Relaxed surfaces of K2SiAs2 (Ibam)

Miller indices refer to the conventional cell with roughly a = 6.9 Å, b = 13.1 Å, c = 6.3 Å. A slab's termination, or an adsorbate's site, needn't be the most stable one. Unless it was free, the lattice is the bulk crystal's, which may come from another functional.

A (110) slab (12 As, 12 K and 6 Si atoms), relaxed in r2SCAN+rVV10:
30
Lattice="6.3243 0 0 3.1621 7.4625 0 0 0 33.7382" pbc="T T F"
K 6.324 0.528 7.909
As 3.162 0.589 9.06
K 6.324 4.681 9.599
As 3.162 5.734 10.307
Si 4.753 7.447 10.742
Si 7.896 7.447 10.742
As 6.324 1.72 11.128
K 3.162 2.774 11.844
As 6.324 6.828 12.412
K 3.162 6.859 13.683
K 6.324 3.804 13.92
As 3.162 3.85 15.208
K 3.162 0.454 15.692
As 6.324 1.495 16.455
Si 1.582 3.22 16.869
Si 4.742 3.22 16.869
As 6.324 4.945 17.283
K 3.162 5.986 18.046
As 3.162 2.59 18.531
K 6.324 2.636 19.818
K 6.324 7.044 20.056
As 3.162 7.074 21.326
K 3.162 3.666 21.894
As 6.324 4.719 22.61
Si 4.734 6.455 22.997
Si 7.915 6.455 22.997
As 3.162 0.706 23.432
K 6.324 1.759 24.139
As 3.162 5.851 24.678
K 6.324 5.912 25.829

A (010) slab (8 As, 8 K and 4 Si atoms), relaxed in r2SCAN+rVV10:
20
Lattice="6.3243 0 0 0 6.9323 0 0 0 25.9717" pbc="T T F"
K 3.162 1.232 7.78
K 0 5.701 7.78
As 0 2.291 8.341
As 3.162 4.642 8.341
Si 1.581 3.466 9.686
Si 4.743 3.466 9.686
As 3.162 2.286 11.012
As 0 4.646 11.012
K 0 1.133 11.582
K 3.162 5.799 11.582
K 3.162 2.333 14.39
K 0 4.599 14.39
As 0 1.18 14.96
As 3.162 5.752 14.96
Si 1.581 0 16.285
Si 4.743 0 16.285
As 3.162 1.175 17.631
As 0 5.757 17.631
K 0 2.235 18.191
K 3.162 4.698 18.191

A (101) slab (12 As, 12 K and 6 Si atoms), relaxed in r2SCAN+rVV10:
30
Lattice="8.1048 0 0 -2.6727 7.6514 0 0 0 28.05" pbc="T T F"
K 2.353 6.455 7.699
As 2.424 0.863 7.77
K -0.58 2.088 8.423
Si 2.853 2.855 8.555
As 4.786 4.09 8.562
K -1.226 6.23 9.989
As 1.551 4.107 10.079
Si 3.731 5.014 10.479
As 3.767 7.36 10.799
K 3.753 1.548 11.274
K -0.482 2.484 12.391
As 4.843 4.425 12.502
Si 4.874 6.773 12.824
K 1.705 5.545 13.151
As -1.042 7.532 13.342
As 6.474 0.119 14.708
K 3.727 2.107 14.899
Si 0.558 0.878 15.226
As 0.589 3.227 15.548
K 5.914 5.167 15.659
K 1.679 6.104 16.776
As 1.665 0.292 17.251
Si 1.701 2.638 17.571
As 3.882 3.544 17.971
K 6.658 1.421 18.061
As 0.646 3.562 19.488
Si 2.579 4.797 19.495
K 6.012 5.563 19.627
As 3.008 6.788 20.28
K 3.079 1.196 20.351

A (011) slab (12 As, 12 K and 6 Si atoms), relaxed in r2SCAN+rVV10:
30
Lattice="6.9323 0 0 -3.4661 7.3262 0 0 0 31.5231" pbc="T T F"
As 5.734 1.186 7.709
K 2.269 1.685 7.763
K -1.152 4.295 8.99
Si 3.072 6.928 8.972
As 2.285 4.797 9.484
As -2.253 7.162 10.643
K 4.429 0.416 11.11
Si 3.515 5.253 11.471
K 1.115 2.916 12.037
As 4.701 3.417 12.361
As 2.308 5.794 13.465
K -1.153 6.302 13.781
Si 3.479 3.918 14.332
K 5.812 1.524 14.956
As 2.309 2.028 15.167
As 4.624 4.436 16.356
K 1.12 4.94 16.567
Si 3.453 2.546 17.191
K 1.153 0.161 17.742
As 4.624 0.67 18.058
As 2.231 3.046 19.162
K -1.115 3.547 19.486
Si 3.417 1.21 20.052
K 2.503 6.048 20.413
As -1.213 6.628 20.88
As 4.647 1.667 22.039
K 1.152 2.168 22.533
Si 0.394 6.862 22.551
K 4.663 4.779 23.76
As 1.198 5.278 23.814

A (021) slab (20 As, 20 K and 10 Si atoms), relaxed in r2SCAN+rVV10:
50
Lattice="6.9323 0 0 0 18.2944 0 0 0 25.1385" pbc="T T F"
As 5.936 1.021 7.61
As 4.462 10.168 7.61
K 1.13 5.768 7.777
K 2.336 14.915 7.777
K 2.469 1.307 7.949
K 0.997 10.454 7.949
As 4.643 6.104 8.232
As 5.756 15.252 8.232
Si 3.8 8.256 8.432
Si 6.599 17.404 8.432
K 5.766 3.326 9.986
K 4.633 12.473 9.986
As 2.248 7.915 10.147
As 1.219 17.063 10.147
Si 3.455 5.846 10.269
Si 0.011 14.993 10.269
As 2.305 3.784 10.477
As 1.161 12.931 10.477
K 5.948 8.315 10.729
K 4.45 17.462 10.729
K 1.149 1.317 12.344
As 4.692 5.689 12.294
K 2.317 10.464 12.344
As 5.707 14.836 12.294
Si 3.483 3.682 12.569
Si 6.915 12.829 12.569
As 4.692 1.674 12.845
K 1.149 6.047 12.794
As 5.707 10.821 12.845
K 2.317 15.194 12.794
K 4.45 8.195 14.409
K 5.948 17.342 14.409
As 2.305 3.58 14.662
As 1.161 12.727 14.662
Si 3.455 1.518 14.869
Si 0.011 10.665 14.869
As 1.219 8.595 14.991
As 2.248 17.742 14.991
K 5.766 4.037 15.152
K 4.633 13.185 15.152
Si 6.599 8.254 16.707
Si 3.8 17.401 16.707
As 4.643 1.259 16.907
As 5.756 10.406 16.907
K 2.469 6.056 17.19
K 0.997 15.203 17.19
K 1.13 1.595 17.362
K 2.336 10.742 17.362
As 5.936 6.342 17.528
As 4.462 15.49 17.528

A (130) slab (12 As, 12 K and 6 Si atoms), relaxed in r2SCAN+rVV10:
30
Lattice="6.3243 0 0 3.1621 12.3208 0 0 0 28.71" pbc="T T F"
K 6.324 5.345 7.827
As 3.162 5.665 8.915
As 6.324 7.665 10.21
K 3.162 8.812 10.253
Si 1.585 5.933 10.675
Si 4.739 5.933 10.675
K 3.162 2.935 10.959
As 6.324 4.205 11.028
K 6.324 10.695 11.638
As 3.162 6.187 12.441
As 3.162 11.376 12.599
K 6.324 6.825 13.524
As 3.162 1.054 13.77
K 6.324 2.358 13.839
Si 4.724 11.701 14.355
Si 7.924 11.701 14.355
K 3.162 8.724 14.871
As 6.324 10.028 14.94
K 3.162 4.257 15.186
As 3.162 12.027 16.111
As 6.324 4.895 16.269
K 3.162 0.387 17.072
As 3.162 6.877 17.682
K 6.324 8.146 17.751
Si 1.577 5.149 18.036
Si 4.748 5.149 18.036
K 6.324 2.27 18.457
As 3.162 3.417 18.5
As 6.324 5.417 19.795
K 3.162 5.736 20.883

A (312) slab (24 As, 24 K and 12 Si atoms), relaxed in r2SCAN+rVV10:
60
Lattice="8.1048 0 0 -2.8779 19.3509 0 0 0 26.1495" pbc="T T F"
K 3.761 0.962 7.712
K -1.544 16.675 7.651
As 3.639 18.463 7.989
As 1.28 15.112 8.225
As 4.535 3.91 8.59
Si 3.049 16.327 8.637
As 7.015 7.1 8.74
Si 5.025 6.042 8.941
K 7.366 2.289 9.09
K 1.679 5.355 9.178
K 1.035 9.479 9.628
K 3.366 12.894 9.56
As 6.036 10.882 10.146
Si 4.736 18.34 10.09
As -1.23 19.346 10.229
As 3.815 7.544 10.267
Si 5.989 8.539 10.338
As 4.618 15.952 10.351
K -0.655 13.855 10.752
K 1.323 17.326 11.053
K 3.791 2.345 11.47
As 6.57 0.291 11.793
K 6.032 5.395 11.841
Si 0.651 1.19 12.048
As 0.647 3.557 12.037
Si -0.861 10.784 12.183
As 1.369 11.62 12.302
As -0.887 8.417 12.407
K 1.911 6.543 12.935
K 4.108 9.774 12.892
K -2.322 17.309 13.215
K 3.586 14.077 13.258
As 0.477 15.435 13.743
As -1.779 12.231 13.848
Si 0.45 13.068 13.966
As 1.821 0.944 14.112
Si 1.817 3.311 14.102
K 1.662 18.457 14.309
As 4.002 4.21 14.356
K 6.781 2.156 14.679
K 6.371 6.525 15.096
K 0.244 9.997 15.397
As 3.076 7.899 15.798
Si 1.705 15.312 15.811
As 0.82 4.506 15.92
As 3.879 16.307 15.882
As 1.658 12.969 16.004
Si 2.959 5.512 16.059
K -1.445 14.373 16.522
K 4.328 10.957 16.589
K -2.09 18.497 16.972
K 3.206 2.212 17.06
Si 2.67 17.81 17.209
As 0.679 16.751 17.41
Si 4.645 7.525 17.512
As 6.037 0.59 17.56
As 6.415 8.739 17.924
As 4.055 5.389 18.16
K 6.811 3.538 18.437
K 1.134 7.177 18.499

A (211) slab (16 As, 16 K and 8 Si atoms), relaxed in r2SCAN+rVV10:
40
Lattice="8.1048 0 0 -0.2052 12.0681 0 0 0 25.9278" pbc="T T F"
K 6.226 5.41 7.922
As 1.444 11.604 7.876
As 7.071 8.431 8.292
Si 7.567 10.582 8.284
K 3.794 1.968 8.406
As 0.744 3.496 8.564
K 4.196 9.919 8.631
K 1.747 6.796 9.028
Si 0.632 1.222 9.202
As 6.564 0.226 9.33
Si 1.869 3.766 10.623
As 4.064 4.732 10.601
As 1.834 1.474 11.275
K 0.452 10.45 11.294
K 6.261 7.316 11.383
K 6.802 2.817 11.458
As 3.144 8.618 11.698
As 0.899 5.408 12.053
Si 3.099 6.293 12.147
K 4.392 11.71 12.134
K 3.01 3.33 13.793
Si 4.303 8.746 13.781
As 6.504 9.632 13.875
As 4.259 6.422 14.23
K 0.806 0.155 14.47
K 1.142 7.723 14.545
K 6.95 4.59 14.634
As 5.774 1.498 14.653
As 3.338 10.307 15.327
Si 5.534 11.274 15.305
As 1.044 2.746 16.598
Si 6.975 1.75 16.726
K 5.655 8.244 16.9
K 3.206 5.121 17.297
As 6.658 11.544 17.363
K 3.813 1.003 17.522
Si 7.94 4.458 17.643
As 0.331 6.609 17.636
K 1.176 9.629 18.006
As 5.958 3.436 18.052

A (312) slab (24 As, 24 K and 12 Si atoms), relaxed in r2SCAN+rVV10:
60
Lattice="8.1048 0 0 -2.8779 19.3509 0 0 0 26.6443" pbc="T T F"
As 4.592 15.782 7.988
As -1.089 19.023 8.082
K 1.658 17.164 8.277
Si 5.044 17.908 8.291
K -0.874 13.894 8.425
K 3.87 1.956 8.961
K 6.284 5.372 8.96
As 0.827 3.471 9.329
As 6.653 0.116 9.524
Si 0.71 1.117 9.606
As -0.928 8.363 9.695
As 1.498 11.629 9.843
Si -0.47 10.488 10.041
K 4.241 9.762 10.091
K 1.817 6.564 10.221
K 3.588 14.162 10.661
As -1.754 12.048 11.223
K -2.166 17.316 11.23
As 0.475 15.351 11.266
Si 1.915 3.412 11.42
Si 0.432 13.006 11.481
As 4.122 4.354 11.559
As 1.864 1.062 11.726
K 6.836 2.294 12.049
K 1.726 18.409 12.115
K 6.292 6.775 12.618
As 3.229 8.056 13.043
K 0.476 9.841 13
As 0.935 4.856 13.058
Si 3.133 5.698 13.273
Si 1.596 15.229 13.371
K 4.254 11.086 13.644
As 1.501 12.871 13.601
As 3.795 16.071 13.586
K -1.562 14.153 14.027
K 3.004 2.518 14.53
K -2.106 18.633 14.595
As 5.744 0.514 14.918
As 0.608 16.573 15.086
Si 4.298 7.921 15.163
Si 2.814 17.515 15.225
K 6.895 3.612 15.414
As 4.255 5.577 15.378
As 6.483 8.879 15.421
K 1.141 6.765 15.983
K 2.912 14.364 16.423
Si 5.2 10.44 16.603
K 0.488 11.165 16.553
As 3.232 9.298 16.801
As 5.657 12.564 16.949
Si 6.898 0.459 17.038
As 0.954 1.46 17.121
As 3.903 17.457 17.315
K -1.554 15.555 17.684
K 0.86 18.972 17.683
K 5.603 7.033 18.219
Si -0.314 3.02 18.353
K 3.072 3.764 18.368
As 5.819 1.904 18.562
As 0.138 5.145 18.656

A (321) slab (20 As, 20 K and 10 Si atoms), relaxed in r2SCAN+rVV10:
50
Lattice="8.1048 0 0 2.2622 17.3363 0 0 0 27.098" pbc="T T F"
As 6.258 10.128 7.855
K 7.447 13.239 7.899
K 1.475 8.74 7.961
As 4.073 6.846 8.934
Si 5.802 8.198 9.015
As 9.57 11.542 9.781
K 7.763 1.086 9.932
Si 7.409 10.577 9.875
K 3.614 14.078 10.102
As 8.565 15.484 10.123
As 7.352 8.375 10.792
K 4.109 9.983 10.98
Si 8.562 13.29 11.024
K 6.087 5.384 11.065
As 6.367 12.374 11.077
K 2.064 6.561 11.624
As 0.642 3.46 12.034
K 3.721 1.977 12.076
Si 9.734 15.962 12.138
As 3.84 16.8 12.082
As 9.713 13.777 13.044
K 6.571 15.163 12.992
Si 0.599 1.352 13.128
K 8.451 10.597 13.08
As 6.48 0.518 13.21
As 4.092 4.928 13.888
Si 1.868 4.094 13.97
K 4.384 12.185 14.018
K 6.264 7.619 14.107
As 3.122 9.005 14.054
K 6.851 3.468 15.022
As 0.89 5.982 15.016
Si 3.101 6.82 14.96
As 1.826 1.986 15.064
K 2.666 16.221 15.474
K 4.486 0.062 16.033
As 6.468 10.408 16.021
Si 4.272 9.492 16.074
K 8.726 12.799 16.118
As 5.482 14.407 16.306
As 4.269 7.298 16.975
K 9.22 8.704 16.996
K 2.809 4.36 17.166
Si 5.426 12.205 17.223
As 3.265 11.24 17.317
Si 7.033 14.584 18.083
As 8.762 15.936 18.164
K 3.255 14.042 19.137
K 5.387 9.543 19.199
As 6.576 12.654 19.243

A (123) slab (24 As, 24 K and 12 Si atoms), relaxed in r2SCAN+rVV10 with the first 24 atoms held:
60
Lattice="8.1048 0 0 -3.2567 18.5316 0 0 0 27.633" pbc="T T F"
As 2.53 11.907 11.638
As 4.261 16.858 11.824
As 0.587 1.674 11.951
As 2.318 6.625 12.137
Si 0.325 12.408 12.37
K 5.264 13.626 12.612
K 4.459 9.243 12.758
K 3.354 3.327 12.946
K -0.708 17.475 13.092
Si 7.488 0.161 13.334
As 5.495 5.944 13.567
As -0.879 10.896 13.753
As 0.295 14.244 13.88
As 5.283 0.663 14.066
Si 3.29 6.446 14.299
K 0.124 7.664 14.541
K 7.424 3.28 14.687
K 3.062 15.897 14.875
K 2.257 11.513 15.021
Si -0.909 12.731 15.263
As -2.902 18.514 15.496
As 2.086 4.934 15.682
As 3.26 8.281 15.809
As 4.991 13.233 15.995
As -0.098 5.165 7.909
As 2.716 13.362 7.872
K 2.696 6.711 8.418
K 1.782 2.548 8.579
K -2.524 15.11 8.612
Si 6.179 5.716 8.93
K 4.798 11.002 8.98
As -0.727 17.893 9.319
Si 1.658 12.556 9.587
As 4.599 4.287 9.919
As 5.58 7.722 9.972
As -0.604 12.659 10.19
K 5.534 1.057 10.461
K 1.359 15.535 10.528
Si -2.385 18.288 10.696
K 0.336 9.331 10.9
K -0.299 4.823 11.419
Si 4.495 6.147 11.388
Si 6.283 0.461 16.245
K 2.972 1.784 16.214
K -0.92 15.808 16.733
Si 1.801 6.851 16.937
K 6.161 9.604 17.105
K 5.244 5.551 17.172
As 0.02 12.48 17.443
As 6.178 2.32 17.714
As 1.941 17.417 17.661
Si 5.863 12.583 18.046
As 0.143 7.246 18.314
Si 4.598 0.892 18.703
K 2.723 14.137 18.653
K 1.94 10.029 19.021
K 0.891 4.059 19.054
K 4.825 18.428 19.215
As 2.771 1.442 19.724
As 4.805 11.777 19.761

A (031) slab (12 As, 12 K and 6 Si atoms), relaxed in r2SCAN+rVV10:
30
Lattice="6.9323 0 0 -3.4661 11.5614 0 0 0 25.9106" pbc="T T F"
K 5.624 2.898 7.802
As 2.162 3.175 8.353
As 2.483 7.286 8.456
Si 3.059 5.237 8.949
K -0.975 7.438 8.9
K 1.105 0.053 9.53
As 4.554 0.416 9.976
Si 3.398 2.469 10.262
As 4.588 4.536 10.572
K 0.911 4.769 11.233
K 2.292 9.012 11.299
As -1.162 9.356 11.862
Si -0.021 11.419 12.019
As 2.174 1.855 12.194
K 5.743 2.132 12.71
K 4.655 6.606 13.201
As 1.292 6.883 13.716
Si 0.021 8.881 13.891
As 1.162 10.944 14.049
K -2.292 11.288 14.612
K 2.556 3.969 14.678
As -1.122 4.202 15.339
Si 0.068 6.269 15.648
As -1.088 8.322 15.935
K 2.361 8.685 16.38
K 4.441 1.3 17.01
Si 0.407 3.501 16.962
As 0.983 1.453 17.455
As 1.304 5.564 17.557
K 4.774 5.841 18.109
